Relaxed structures from a DFT study of the hcp Ru(0001) / 28.1 O atoms per nm² / hcp Ru(0001) junction

They can include metastable forms and reference structures, such as a clean host or a free molecule. Learned potentials proposed many of the starting structures, and made any amorphous part.

The stack (16 O and 90 Ru atoms), relaxed in r2SCAN under constraints:
106
Lattice="8.1131 0 0 -4.0565 7.0261 0 0 0 37" pbc="T T F"
Ru 0 1.561 6.5
Ru 2.704 1.561 6.5
Ru 5.409 1.561 6.5
Ru -1.352 3.903 6.5
Ru 1.352 3.903 6.5
Ru 4.057 3.903 6.5
Ru -2.704 6.245 6.5
Ru 0 6.245 6.5
Ru 2.704 6.245 6.5
Ru 0 0 8.631
Ru 2.704 0 8.631
Ru 5.409 0 8.631
Ru -1.352 2.342 8.631
Ru 1.352 2.342 8.631
Ru 4.057 2.342 8.631
Ru -2.704 4.684 8.631
Ru 0 4.684 8.631
Ru 2.704 4.684 8.631
Ru 2.7 1.563 10.727
Ru 5.413 1.563 10.727
Ru 0 6.242 10.727
Ru 0 1.566 10.763
Ru -1.348 3.901 10.764
Ru 1.348 3.901 10.764
Ru 4.057 3.899 10.75
Ru -2.7 6.248 10.75
Ru 2.7 6.248 10.75
Ru 1.352 2.34 12.927
Ru 6.761 2.34 12.927
Ru 4.057 2.353 12.869
Ru 0 4.684 12.927
Ru 2.723 4.694 12.886
Ru 5.39 4.694 12.886
Ru -1.363 7.019 12.869
Ru 1.363 7.019 12.869
Ru 4.057 7.005 12.886
Ru 2.702 1.563 15.025
Ru 5.412 1.563 15.025
Ru 4.057 3.87 15.038
Ru 0 6.241 15.026
Ru -2.676 6.261 15.038
Ru 2.676 6.261 15.038
Ru 0 1.663 15.095
Ru -1.264 3.853 15.094
Ru 1.264 3.853 15.094
O 2.715 0.006 16.247
O 5.399 0.006 16.247
O 4.057 2.33 16.249
O 2.712 4.688 16.318
O 5.401 4.688 16.318
O 4.057 7.019 16.318
O 0 3.123 16.458
Ru 4.057 5.466 17.865
O 0 1.543 18.943
O -1.368 3.914 18.942
O 1.369 3.914 18.942
O 4.057 3.897 18.915
O -2.697 6.251 18.914
O 2.698 6.251 18.914
O 2.695 1.568 18.961
O 5.419 1.568 18.962
O 0 6.235 18.961
Ru 4.057 0.781 20.117
Ru 0 3.124 20.12
Ru 1.322 0.761 20.156
Ru 6.792 0.761 20.157
Ru 2.707 3.16 20.156
Ru 5.407 3.16 20.156
Ru -1.385 5.45 20.156
Ru 1.386 5.45 20.156
Ru 0 1.552 22.317
Ru 2.717 1.557 22.311
Ru 5.397 1.557 22.311
Ru -1.36 3.909 22.317
Ru 1.361 3.909 22.317
Ru 4.057 3.938 22.316
Ru -2.733 6.23 22.316
Ru 2.734 6.23 22.316
Ru 0 6.26 22.312
Ru 4.057 5.466 24.439
Ru 1.354 0.781 24.459
Ru 4.057 0.782 24.465
Ru 6.76 0.781 24.459
Ru 0 3.124 24.461
Ru 2.706 3.123 24.459
Ru 5.408 3.123 24.459
Ru -1.352 5.467 24.458
Ru 1.353 5.467 24.458
Ru 0 1.563 26.57
Ru 2.705 1.563 26.57
Ru 5.409 1.563 26.57
Ru -1.352 3.905 26.57
Ru 1.353 3.905 26.57
Ru 4.057 3.905 26.57
Ru -2.704 6.247 26.57
Ru 0 6.247 26.57
Ru 2.705 6.247 26.57
Ru 1.353 0.782 28.701
Ru 4.057 0.782 28.701
Ru 6.761 0.782 28.701
Ru 0 3.124 28.701
Ru 2.705 3.124 28.701
Ru 5.409 3.124 28.701
Ru -1.352 5.466 28.701
Ru 1.353 5.466 28.701
Ru 4.057 5.466 28.701

The stack (16 O and 90 Ru atoms), relaxed in r2SCAN under constraints:
106
Lattice="8.1131 0 0 -4.0565 7.0261 0 0 0 37" pbc="T T F"
Ru 0 1.561 6.5
Ru 2.704 1.561 6.5
Ru 5.409 1.561 6.5
Ru -1.352 3.903 6.5
Ru 1.352 3.903 6.5
Ru 4.057 3.903 6.5
Ru -2.704 6.245 6.5
Ru 0 6.245 6.5
Ru 2.704 6.245 6.5
Ru 0 0 8.631
Ru 2.704 0 8.631
Ru 5.409 0 8.631
Ru -1.352 2.342 8.631
Ru 1.352 2.342 8.631
Ru 4.057 2.342 8.631
Ru -2.704 4.684 8.631
Ru 0 4.684 8.631
Ru 2.704 4.684 8.631
Ru 5.411 1.561 10.731
Ru -1.351 3.904 10.735
Ru 4.058 3.906 10.731
Ru 2.705 6.246 10.733
Ru -0.003 1.56 10.754
Ru 2.706 1.562 10.774
Ru 1.354 3.908 10.752
Ru -2.707 6.243 10.755
Ru 0.005 6.245 10.752
Ru 0.008 0.003 12.897
Ru 2.702 0.002 12.901
Ru 5.403 0.004 12.913
Ru -1.342 2.347 12.903
Ru 1.353 2.34 12.901
Ru 4.051 2.337 12.869
Ru -2.693 4.688 12.902
Ru 0.006 4.688 12.88
Ru 2.706 4.675 12.913
Ru 5.404 1.534 15.03
Ru 4.033 3.911 15.029
Ru 1.396 3.952 15.049
Ru 2.646 6.211 14.998
Ru 0.065 6.257 15.049
Ru -0.024 1.553 15.088
Ru 2.717 1.567 15.082
Ru -1.342 3.908 15.106
Ru -2.723 6.226 15.088
O 6.725 2.293 16.276
O 1.372 2.391 16.261
O 4.072 2.35 16.26
O 0.101 4.742 16.294
O 5.349 4.676 16.277
O -1.3 7.017 16.262
O 3.93 6.952 16.252
O -0.027 1.537 18.974
O 2.677 1.538 18.977
O 5.38 1.534 18.972
O -1.379 3.88 18.972
O 1.328 3.882 18.975
O 4.025 3.881 18.973
O -2.733 6.223 18.974
O -0.024 6.224 18.975
O 2.672 6.219 18.971
Ru 1.324 0.757 20.166
Ru 4.029 0.757 20.168
Ru 6.733 0.756 20.163
Ru -0.027 3.099 20.162
Ru 2.677 3.099 20.168
Ru 5.381 3.098 20.16
Ru -1.38 5.441 20.162
Ru 1.324 5.441 20.169
Ru 4.028 5.441 20.163
Ru -0.029 1.538 22.376
Ru 2.676 1.538 22.378
Ru 5.381 1.539 22.376
Ru -1.381 3.88 22.375
Ru 1.323 3.88 22.377
Ru 4.029 3.881 22.376
Ru -2.733 6.222 22.376
Ru -0.029 6.222 22.377
Ru 2.676 6.223 22.377
Ru 1.323 0.758 24.519
Ru 4.028 0.758 24.519
Ru 6.732 0.758 24.519
Ru -0.029 3.1 24.519
Ru 2.676 3.1 24.519
Ru 5.38 3.1 24.519
Ru -1.381 5.442 24.519
Ru 1.323 5.442 24.519
Ru 4.028 5.442 24.519
Ru -0.028 1.538 26.633
Ru 2.676 1.538 26.633
Ru 5.38 1.538 26.633
Ru -1.381 3.88 26.633
Ru 1.324 3.88 26.633
Ru 4.028 3.88 26.633
Ru -2.733 6.222 26.633
Ru -0.028 6.222 26.633
Ru 2.676 6.222 26.633
Ru 1.324 0.757 28.764
Ru 4.028 0.757 28.764
Ru 6.733 0.757 28.764
Ru -0.028 3.099 28.764
Ru 2.676 3.099 28.764
Ru 5.38 3.099 28.764
Ru -1.381 5.441 28.764
Ru 1.324 5.441 28.764
Ru 4.028 5.441 28.764

The stack (16 O and 90 Ru atoms), relaxed in r2SCAN under constraints:
106
Lattice="8.1131 0 0 -4.0565 7.0261 0 0 0 37" pbc="T T F"
Ru 0 1.561 6.5
Ru 2.704 1.561 6.5
Ru 5.409 1.561 6.5
Ru -1.352 3.903 6.5
Ru 1.352 3.903 6.5
Ru 4.057 3.903 6.5
Ru -2.704 6.245 6.5
Ru 0 6.245 6.5
Ru 2.704 6.245 6.5
Ru 0 0 8.631
Ru 2.704 0 8.631
Ru 5.409 0 8.631
Ru -1.352 2.342 8.631
Ru 1.352 2.342 8.631
Ru 4.057 2.342 8.631
Ru -2.704 4.684 8.631
Ru 0 4.684 8.631
Ru 2.704 4.684 8.631
Ru 5.408 1.56 10.739
Ru -1.357 3.902 10.736
Ru 4.058 3.904 10.735
Ru -2.708 6.241 10.736
Ru 0.002 6.247 10.729
Ru 2.703 6.246 10.738
Ru -0.005 1.559 10.781
Ru 2.705 1.562 10.759
Ru 1.354 3.902 10.759
Ru -0.003 0.031 12.888
Ru 2.692 0.006 12.877
Ru 5.414 0.002 12.909
Ru -1.327 2.323 12.888
Ru 1.32 2.323 12.9
Ru 4.055 2.355 12.889
Ru -0.001 4.671 12.875
Ru 2.716 4.679 12.889
Ru 5.396 4.679 12.912
Ru 2.716 1.538 15.04
Ru 5.466 1.492 15.016
Ru -1.321 3.898 15.046
Ru 1.334 3.922 15.035
Ru 0.037 6.265 14.998
Ru 2.673 6.335 15.019
Ru 4.068 3.91 15.089
Ru -2.692 6.274 15.052
O -0.026 0.049 16.229
O 2.764 0.004 16.249
O 4.113 2.297 16.23
O 6.775 2.303 16.244
O 1.376 2.356 16.236
O -2.689 4.691 16.25
O 0.031 4.73 16.244
O 2.689 4.758 16.222
Ru 0.029 1.584 17.341
O 6.803 0.885 18.801
O -0.033 3.087 18.806
O 1.304 0.85 18.87
O 4.12 0.865 18.919
O 2.796 3.164 18.896
O -1.362 5.428 18.922
O 4.101 5.426 18.899
O 1.372 5.497 18.903
Ru 2.742 1.613 20.087
Ru 5.443 1.647 20.131
Ru -1.373 3.891 20.132
Ru 1.359 3.922 20.06
Ru 4.111 3.912 20.14
Ru -2.696 6.249 20.091
Ru 0.016 6.276 20.096
Ru 2.727 6.292 20.065
Ru -0.036 1.62 20.215
Ru 1.37 0.811 22.287
Ru 4.054 0.817 22.302
Ru 6.753 0.805 22.318
Ru 0.011 3.176 22.319
Ru 2.701 3.155 22.299
Ru 5.412 3.162 22.251
Ru -1.349 5.509 22.303
Ru 1.362 5.499 22.288
Ru 4.062 5.511 22.3
Ru 0.001 1.6 24.436
Ru 2.713 1.6 24.425
Ru 5.409 1.603 24.447
Ru -1.353 3.941 24.447
Ru 1.359 3.942 24.443
Ru 4.064 3.939 24.45
Ru -2.7 6.277 24.425
Ru 0.005 6.282 24.444
Ru 2.708 6.279 24.443
Ru 1.356 0.818 26.556
Ru 4.061 0.818 26.556
Ru 6.765 0.818 26.556
Ru 0.004 3.16 26.556
Ru 2.708 3.16 26.556
Ru 5.413 3.16 26.556
Ru -1.348 5.503 26.556
Ru 1.356 5.503 26.556
Ru 4.061 5.503 26.556
Ru 0.004 1.599 28.687
Ru 2.708 1.599 28.687
Ru 5.413 1.599 28.687
Ru -1.348 3.941 28.687
Ru 1.356 3.941 28.687
Ru 4.061 3.941 28.687
Ru -2.7 6.283 28.687
Ru 0.004 6.283 28.687
Ru 2.708 6.283 28.687

The stack (16 O and 90 Ru atoms), relaxed in r2SCAN under constraints:
106
Lattice="8.1131 0 0 -4.0565 7.0261 0 0 0 37" pbc="T T F"
Ru 0 1.561 6.5
Ru 2.704 1.561 6.5
Ru 5.409 1.561 6.5
Ru -1.352 3.903 6.5
Ru 1.352 3.903 6.5
Ru 4.057 3.903 6.5
Ru -2.704 6.245 6.5
Ru 0 6.245 6.5
Ru 2.704 6.245 6.5
Ru 0 0 8.631
Ru 2.704 0 8.631
Ru 5.409 0 8.631
Ru -1.352 2.342 8.631
Ru 1.352 2.342 8.631
Ru 4.057 2.342 8.631
Ru -2.704 4.684 8.631
Ru 0 4.684 8.631
Ru 2.704 4.684 8.631
Ru 0.001 1.557 10.747
Ru 2.701 1.562 10.74
Ru 5.409 1.561 10.744
Ru -1.356 3.905 10.733
Ru 1.355 3.904 10.747
Ru 4.052 3.897 10.741
Ru 0 6.244 10.745
Ru 2.701 6.247 10.748
Ru -2.702 6.252 10.741
Ru 5.399 4.688 12.831
Ru 0.006 0.01 12.875
Ru 2.696 0.001 12.857
Ru 1.366 2.333 12.857
Ru 4.05 2.349 12.854
Ru 6.755 2.335 12.857
Ru 0.002 4.691 12.86
Ru 2.697 4.673 12.874
Ru 1.353 7.024 12.879
Ru -1.44 3.951 14.941
Ru -0.002 1.444 15.146
Ru 2.588 1.626 15.133
Ru 5.528 1.616 15.114
Ru 4.066 3.764 15.121
Ru 1.451 3.96 15.148
Ru 0.01 6.109 15.12
Ru -2.581 6.301 15.126
Ru 2.591 6.308 15.131
O 4.059 5.459 16.149
O 4.068 0.771 16.154
O -0.061 3.154 16.303
O 1.351 0.762 16.4
O 6.755 0.767 16.4
O 2.719 3.131 16.402
O 5.47 3.144 16.44
O -1.343 5.392 16.444
O 1.365 5.472 16.407
Ru -1.299 3.859 17.82
O 1.405 2.331 18.931
O 6.788 2.293 18.941
O 0.091 4.645 18.909
O -1.259 6.949 18.931
O 4.144 2.305 18.956
O 5.452 4.599 18.957
O 3.962 6.881 18.966
Ru 0.038 1.513 20.121
Ru 2.765 1.509 20.102
Ru 1.401 3.863 20.148
Ru -2.651 6.175 20.126
Ru 0.066 6.178 20.148
Ru 5.482 1.489 20.151
Ru 4.101 3.871 20.156
Ru 2.681 6.146 20.193
Ru -1.302 2.313 22.273
Ru 1.392 2.284 22.264
Ru 4.108 2.285 22.271
Ru -2.632 4.616 22.277
Ru 0.031 4.617 22.322
Ru 2.741 4.617 22.262
Ru -1.307 6.963 22.265
Ru 1.389 6.964 22.259
Ru 4.085 6.959 22.269
Ru 0.039 1.499 24.408
Ru 2.75 1.504 24.401
Ru 5.454 1.501 24.435
Ru -1.315 3.841 24.416
Ru 1.397 3.843 24.417
Ru 4.1 3.846 24.434
Ru -2.666 6.185 24.407
Ru 0.043 6.187 24.417
Ru 2.746 6.185 24.444
Ru -1.31 2.282 26.538
Ru 1.394 2.282 26.538
Ru 4.099 2.282 26.538
Ru -2.662 4.624 26.538
Ru 0.042 4.624 26.538
Ru 2.746 4.624 26.538
Ru -4.015 6.966 26.538
Ru -1.31 6.966 26.538
Ru 1.394 6.966 26.538
Ru 0.042 1.501 28.669
Ru 2.746 1.501 28.669
Ru 5.451 1.501 28.669
Ru -1.31 3.843 28.669
Ru 1.394 3.843 28.669
Ru 4.099 3.843 28.669
Ru -2.662 6.185 28.669
Ru 0.042 6.185 28.669
Ru 2.746 6.185 28.669

The stack (16 O and 89 Ru atoms), relaxed in r2SCAN under constraints:
105
Lattice="8.1131 0 0 -4.0565 7.0261 0 0 0 37" pbc="T T F"
Ru 0 1.561 6.5
Ru 2.704 1.561 6.5
Ru 5.409 1.561 6.5
Ru -1.352 3.903 6.5
Ru 1.352 3.903 6.5
Ru 4.057 3.903 6.5
Ru -2.704 6.245 6.5
Ru 0 6.245 6.5
Ru 2.704 6.245 6.5
Ru 0 0 8.631
Ru 2.704 0 8.631
Ru 5.409 0 8.631
Ru -1.352 2.342 8.631
Ru 1.352 2.342 8.631
Ru 4.057 2.342 8.631
Ru -2.704 4.684 8.631
Ru 0 4.684 8.631
Ru 2.704 4.684 8.631
Ru 0.003 1.564 10.727
Ru 2.702 1.562 10.734
Ru 5.41 1.56 10.74
Ru 1.351 3.9 10.735
Ru 2.703 6.246 10.739
Ru -1.35 3.903 10.766
Ru 4.053 3.901 10.753
Ru -2.704 6.245 10.766
Ru 0.005 6.247 10.758
Ru 0.003 0.006 12.88
Ru -1.345 2.343 12.885
Ru 1.353 2.344 12.92
Ru 4.058 2.333 12.89
Ru -2.698 4.683 12.9
Ru -0.001 4.713 12.879
Ru 2.695 4.687 12.891
Ru -1.327 7.011 12.872
Ru 1.326 7.012 12.898
Ru 2.684 1.546 15.019
Ru 0.035 1.582 15.012
Ru 5.389 1.552 15.046
Ru 1.329 3.894 15.028
Ru -2.683 6.239 15.036
Ru 2.687 6.231 15.036
Ru -1.339 3.92 15.058
Ru 4.036 3.892 15.07
O 2.721 0.005 16.237
O 0.028 0.06 16.226
O -1.29 2.327 16.24
O 3.999 2.317 16.239
O -2.7 4.691 16.242
O 2.656 4.656 16.239
O 1.316 6.998 16.209
O 0.03 4.65 16.292
Ru 0.003 6.238 17.366
O 4.114 0.914 18.747
O 1.288 1.003 18.811
O 5.451 3.32 18.771
O 2.687 3.357 18.779
O -1.286 5.744 18.822
O 4.036 5.749 18.789
O 1.384 5.831 18.764
O -0.05 3.279 18.89
Ru 4.072 2.554 19.944
Ru -2.663 4.904 19.936
Ru -0.029 0.238 20.023
Ru 2.712 0.229 20.041
Ru -1.337 2.553 20.023
Ru 1.332 2.589 19.996
Ru 2.669 4.918 19.952
Ru 5.452 0.238 20.058
Ru 6.771 1.02 22.13
Ru 2.708 3.362 22.124
Ru 5.405 3.367 22.141
Ru -1.329 5.674 22.138
Ru 4.053 5.686 22.134
Ru 1.339 1.019 22.157
Ru 4.057 1.015 22.154
Ru -0.004 3.387 22.174
Ru 1.33 5.678 22.165
Ru -0.003 0.229 24.307
Ru 2.701 0.233 24.3
Ru 5.41 0.234 24.306
Ru -1.354 2.574 24.304
Ru 1.351 2.577 24.27
Ru 4.059 2.575 24.277
Ru -2.703 4.921 24.299
Ru -0.005 4.923 24.28
Ru 2.703 4.922 24.274
Ru 1.351 1.015 26.406
Ru 4.055 1.015 26.406
Ru 6.76 1.015 26.406
Ru -0.001 3.357 26.406
Ru 2.703 3.357 26.406
Ru 5.408 3.357 26.406
Ru -1.353 5.699 26.406
Ru 1.351 5.699 26.406
Ru 4.055 5.699 26.406
Ru -0.001 0.234 28.537
Ru 2.703 0.234 28.537
Ru 5.408 0.234 28.537
Ru -1.353 2.576 28.537
Ru 1.351 2.576 28.537
Ru 4.055 2.576 28.537
Ru -2.706 4.918 28.537
Ru -0.001 4.918 28.537
Ru 2.703 4.918 28.537

The stack (16 O and 91 Ru atoms), relaxed in r2SCAN under constraints:
107
Lattice="8.1131 0 0 -4.0565 7.0261 0 0 0 37" pbc="T T F"
Ru 0 1.561 6.5
Ru 2.704 1.561 6.5
Ru 5.409 1.561 6.5
Ru -1.352 3.903 6.5
Ru 1.352 3.903 6.5
Ru 4.057 3.903 6.5
Ru -2.704 6.245 6.5
Ru 0 6.245 6.5
Ru 2.704 6.245 6.5
Ru 0 0 8.631
Ru 2.704 0 8.631
Ru 5.409 0 8.631
Ru -1.352 2.342 8.631
Ru 1.352 2.342 8.631
Ru 4.057 2.342 8.631
Ru -2.704 4.684 8.631
Ru 0 4.684 8.631
Ru 2.704 4.684 8.631
Ru 0.003 1.562 10.742
Ru 2.706 1.562 10.749
Ru 5.404 1.56 10.742
Ru 4.057 3.898 10.745
Ru -2.704 6.246 10.727
Ru 2.704 6.246 10.743
Ru -1.354 3.905 10.759
Ru 1.354 3.902 10.754
Ru -0.003 6.251 10.771
Ru 2.727 0.005 12.908
Ru 8.089 0.024 12.886
Ru -1.344 2.349 12.882
Ru 4.049 2.338 12.942
Ru 1.342 2.364 12.89
Ru 0.015 4.682 12.903
Ru 2.701 4.682 12.891
Ru 5.423 4.653 12.87
Ru 1.358 7.016 12.883
Ru -2.707 6.233 14.908
Ru 5.393 1.587 15.034
Ru 2.751 1.517 15.089
Ru 0.024 1.574 15.081
Ru -1.355 3.918 15.08
Ru 1.386 3.909 15.104
Ru 4.073 3.855 15.059
Ru 2.738 6.232 15.089
Ru -0.042 6.319 15.158
O 0.092 0.011 16.339
O 5.456 0.051 16.264
O 1.416 2.339 16.274
O 6.728 2.354 16.259
O 2.76 4.634 16.281
O 0.008 4.691 16.282
O -2.692 4.725 16.358
O 3.031 0.249 16.669
Ru -2.518 6.355 17.562
O 1.577 0.806 18.977
O -1.207 5.639 18.971
O 4.292 5.586 19.046
O 6.861 0.878 19.069
O 2.907 3.139 19.091
O 5.551 3.139 19.066
O 0.168 3.208 19.075
O 1.481 5.61 19.092
Ru 0.181 1.637 20.238
Ru -1.187 4.008 20.232
Ru 2.916 1.606 20.308
Ru 5.543 1.627 20.311
Ru 1.525 3.99 20.263
Ru 4.239 3.962 20.265
Ru 0.157 6.389 20.305
Ru 2.857 6.355 20.264
Ru -2.479 6.363 20.399
Ru 4.244 0.877 22.425
Ru 1.531 0.893 22.494
Ru 6.954 0.87 22.472
Ru 0.18 3.216 22.461
Ru 2.89 3.225 22.476
Ru 5.594 3.228 22.472
Ru -1.153 5.545 22.492
Ru 1.544 5.556 22.476
Ru 4.227 5.551 22.463
Ru 0.182 1.657 24.617
Ru 2.895 1.657 24.621
Ru 5.591 1.654 24.624
Ru -1.167 3.995 24.618
Ru 1.537 3.997 24.619
Ru 4.242 3.992 24.6
Ru -2.516 6.341 24.611
Ru 0.189 6.344 24.62
Ru 2.885 6.342 24.599
Ru 1.538 0.876 26.731
Ru 4.242 0.876 26.731
Ru 6.946 0.876 26.731
Ru 0.185 3.218 26.731
Ru 2.89 3.218 26.731
Ru 5.594 3.218 26.731
Ru -1.167 5.56 26.731
Ru 1.538 5.56 26.731
Ru 4.242 5.56 26.731
Ru 0.185 1.656 28.862
Ru 2.89 1.656 28.862
Ru 5.594 1.656 28.862
Ru -1.167 3.998 28.862
Ru 1.538 3.998 28.862
Ru 4.242 3.998 28.862
Ru -2.519 6.341 28.862
Ru 0.185 6.341 28.862
Ru 2.89 6.341 28.862

The stack (16 O and 92 Ru atoms), relaxed in r2SCAN under constraints:
108
Lattice="8.1131 0 0 -4.0565 7.0261 0 0 0 37" pbc="T T F"
Ru 0 1.561 6.5
Ru 2.704 1.561 6.5
Ru 5.409 1.561 6.5
Ru -1.352 3.903 6.5
Ru 1.352 3.903 6.5
Ru 4.057 3.903 6.5
Ru -2.704 6.245 6.5
Ru 0 6.245 6.5
Ru 2.704 6.245 6.5
Ru 0 0 8.631
Ru 2.704 0 8.631
Ru 5.409 0 8.631
Ru -1.352 2.342 8.631
Ru 1.352 2.342 8.631
Ru 4.057 2.342 8.631
Ru -2.704 4.684 8.631
Ru 0 4.684 8.631
Ru 2.704 4.684 8.631
Ru -0.001 1.549 10.739
Ru 2.69 1.565 10.72
Ru 5.417 1.568 10.748
Ru 4.057 3.905 10.731
Ru 2.702 6.243 10.744
Ru -1.348 3.906 10.754
Ru 1.355 3.907 10.75
Ru -2.7 6.242 10.756
Ru 0 6.241 10.757
Ru 4.06 2.33 12.823
Ru 0.002 0.016 12.864
Ru -1.331 2.328 12.873
Ru 1.313 2.356 12.859
Ru -2.688 4.68 12.891
Ru 0.015 4.686 12.892
Ru 2.699 4.699 12.885
Ru -1.352 7.022 12.885
Ru 1.387 7.024 12.874
Ru 2.722 1.624 14.84
Ru 4.099 3.841 14.884
Ru 5.492 1.671 15.134
Ru 0.019 6.101 15.147
Ru -2.565 6.289 15.144
Ru 2.608 6.298 15.146
Ru 0.092 1.419 15.181
Ru 1.52 3.868 15.204
Ru -1.431 3.953 15.155
O 3.993 0.814 16.24
O 0.008 3.093 16.23
O 4.036 5.395 16.277
O 6.743 0.81 16.37
O -1.318 5.441 16.411
O 1.365 5.442 16.402
O 5.314 3.194 16.498
O 1.254 0.569 16.661
O 2.57 3.05 16.846
Ru 2.752 1.203 17.725
Ru 3.981 4.1 17.799
O -0.502 6.862 18.704
O 3.93 2.426 18.918
O 2.68 5.044 19.07
O -2.831 5.071 19.094
O 1.422 1.292 19.321
O 6.597 1.237 19.374
O -0.101 3.734 19.381
Ru -0.086 2.081 20.504
Ru 2.59 6.687 20.544
Ru -0.128 6.752 20.529
Ru 5.243 2.049 20.554
Ru 2.723 2.117 20.625
Ru -1.509 4.452 20.56
Ru 1.317 4.452 20.556
Ru 3.964 4.497 20.583
Ru -2.784 6.688 20.563
Ru 1.249 1.288 22.663
Ru 3.982 1.265 22.664
Ru 6.694 1.284 22.662
Ru -0.085 3.597 22.674
Ru 2.599 3.618 22.703
Ru 5.342 3.598 22.682
Ru -1.438 5.947 22.667
Ru 1.265 5.948 22.676
Ru 3.966 5.972 22.677
Ru -0.083 2.043 24.836
Ru 2.621 2.037 24.837
Ru 5.322 2.035 24.833
Ru -1.437 4.391 24.827
Ru 1.259 4.395 24.829
Ru 3.974 4.387 24.797
Ru -2.782 6.738 24.826
Ru -0.085 6.725 24.841
Ru 2.61 6.739 24.826
Ru 1.268 1.265 26.945
Ru 3.972 1.265 26.945
Ru 6.677 1.265 26.945
Ru -0.084 3.607 26.945
Ru 2.62 3.607 26.945
Ru 5.324 3.607 26.945
Ru -1.436 5.949 26.945
Ru 1.268 5.949 26.945
Ru 3.972 5.949 26.945
Ru -0.084 2.046 29.076
Ru 2.62 2.046 29.076
Ru 5.324 2.046 29.076
Ru -1.436 4.388 29.076
Ru 1.268 4.388 29.076
Ru 3.972 4.388 29.076
Ru -2.789 6.73 29.076
Ru -0.084 6.73 29.076
Ru 2.62 6.73 29.076

One of the parted halves (8 O and 45 Ru atoms), relaxed in r2SCAN with the first 18 atoms held:
53
Lattice="8.1131 0 0 -4.0565 7.0261 0 0 0 37" pbc="T T F"
Ru 0 1.561 6.5
Ru 2.704 1.561 6.5
Ru 5.409 1.561 6.5
Ru -1.352 3.903 6.5
Ru 1.352 3.903 6.5
Ru 4.057 3.903 6.5
Ru -2.704 6.245 6.5
Ru 0 6.245 6.5
Ru 2.704 6.245 6.5
Ru 0 0 8.631
Ru 2.704 0 8.631
Ru 5.409 0 8.631
Ru -1.352 2.342 8.631
Ru 1.352 2.342 8.631
Ru 4.057 2.342 8.631
Ru -2.704 4.684 8.631
Ru 0 4.684 8.631
Ru 2.704 4.684 8.631
Ru 0 1.561 10.741
Ru 2.706 1.563 10.734
Ru 5.407 1.563 10.734
Ru 4.057 3.902 10.735
Ru -2.705 6.246 10.741
Ru 2.705 6.246 10.741
Ru -1.356 3.902 10.759
Ru 1.356 3.902 10.758
Ru 0 6.25 10.758
Ru 0 -0.001 12.907
Ru -1.347 2.347 12.882
Ru 1.347 2.347 12.882
Ru 4.057 2.342 12.921
Ru -2.699 4.686 12.882
Ru 0 4.685 12.905
Ru 2.699 4.686 12.882
Ru -1.35 7.02 12.882
Ru 1.351 7.02 12.882
Ru 2.743 1.584 15.036
Ru 5.37 1.584 15.038
Ru 4.058 3.859 15.037
Ru 0.001 1.563 15.1
Ru -1.374 3.891 15.087
Ru 1.376 3.89 15.087
Ru -2.703 6.245 15.102
Ru 2.704 6.245 15.101
Ru 0.001 6.272 15.088
O 0.001 0.001 16.287
O 2.731 0.059 16.281
O 5.383 0.058 16.281
O 1.416 2.335 16.28
O 6.699 2.336 16.28
O 2.743 4.632 16.28
O 5.373 4.633 16.281
O 0.001 4.685 16.262

One of the parted halves (8 O and 45 Ru atoms), relaxed in r2SCAN with the first 18 atoms held:
53
Lattice="8.1131 0 0 -4.0565 7.0261 0 0 0 37" pbc="T T F"
Ru 0.011 1.577 26.653
Ru 2.716 1.577 26.653
Ru 5.42 1.577 26.653
Ru -1.341 3.919 26.653
Ru 1.363 3.919 26.653
Ru 4.068 3.919 26.653
Ru -2.693 6.262 26.653
Ru 0.011 6.262 26.653
Ru 2.716 6.262 26.653
Ru 1.363 0.797 28.784
Ru 4.068 0.797 28.784
Ru 6.772 0.797 28.784
Ru 0.011 3.139 28.784
Ru 2.716 3.139 28.784
Ru 5.42 3.139 28.784
Ru -1.341 5.481 28.784
Ru 1.363 5.481 28.784
Ru 4.068 5.481 28.784
O 2.653 1.571 19.001
O 5.483 1.571 19.001
O -1.303 3.868 19.001
O 1.326 3.868 19.001
O 4.068 3.92 19.019
O -2.719 6.32 19.001
O 0.012 6.262 18.995
O 2.742 6.32 19.001
Ru 1.325 0.819 20.245
Ru 4.068 0.798 20.181
Ru 6.811 0.819 20.245
Ru 0.012 3.093 20.243
Ru 2.694 3.126 20.194
Ru 5.442 3.126 20.194
Ru -1.341 5.48 20.181
Ru 1.365 5.48 20.18
Ru 4.068 5.506 20.194
Ru 0.012 1.577 22.362
Ru 2.721 1.582 22.4
Ru 5.415 1.582 22.401
Ru -1.346 3.92 22.4
Ru 1.369 3.921 22.4
Ru 4.068 3.92 22.378
Ru -2.695 6.255 22.401
Ru 0.012 6.261 22.375
Ru 2.718 6.255 22.401
Ru 1.362 0.798 24.548
Ru 4.068 0.796 24.542
Ru 6.774 0.798 24.548
Ru 0.011 3.137 24.548
Ru 2.712 3.137 24.524
Ru 5.424 3.137 24.524
Ru -1.34 5.482 24.543
Ru 1.363 5.482 24.543
Ru 4.068 5.486 24.524

One of the parted halves (9 O and 45 Ru atoms), relaxed in r2SCAN with the first 18 atoms held:
54
Lattice="8.1131 0 0 -4.0565 7.0261 0 0 0 37" pbc="T T F"
Ru 0 1.561 6.5
Ru 2.704 1.561 6.5
Ru 5.409 1.561 6.5
Ru -1.352 3.903 6.5
Ru 1.352 3.903 6.5
Ru 4.057 3.903 6.5
Ru -2.704 6.245 6.5
Ru 0 6.245 6.5
Ru 2.704 6.245 6.5
Ru 0 0 8.631
Ru 2.704 0 8.631
Ru 5.409 0 8.631
Ru -1.352 2.342 8.631
Ru 1.352 2.342 8.631
Ru 4.057 2.342 8.631
Ru -2.704 4.684 8.631
Ru 0 4.684 8.631
Ru 2.704 4.684 8.631
Ru 0 1.562 10.743
Ru 2.704 1.563 10.744
Ru 5.409 1.562 10.744
Ru -1.352 3.904 10.744
Ru 1.352 3.904 10.744
Ru 4.056 3.905 10.744
Ru -2.705 6.247 10.744
Ru 0 6.247 10.744
Ru 2.705 6.247 10.744
Ru 0 0.001 12.886
Ru 2.704 0.001 12.886
Ru 5.408 0.001 12.885
Ru -1.352 2.343 12.885
Ru 1.352 2.343 12.886
Ru 4.057 2.343 12.885
Ru -2.704 4.685 12.885
Ru 0 4.685 12.886
Ru 2.704 4.685 12.885
Ru 0 1.561 15.097
Ru 2.703 1.562 15.098
Ru 5.409 1.561 15.097
Ru -1.352 3.904 15.097
Ru 1.351 3.903 15.098
Ru 4.057 3.904 15.096
Ru -2.705 6.246 15.097
Ru 0 6.246 15.098
Ru 2.704 6.246 15.097
O 0 0.001 16.288
O 2.703 0.001 16.288
O 5.409 0.001 16.288
O -1.352 2.343 16.287
O 1.351 2.343 16.289
O 4.057 2.343 16.286
O -2.705 4.685 16.287
O 0 4.685 16.288
O 2.704 4.685 16.287
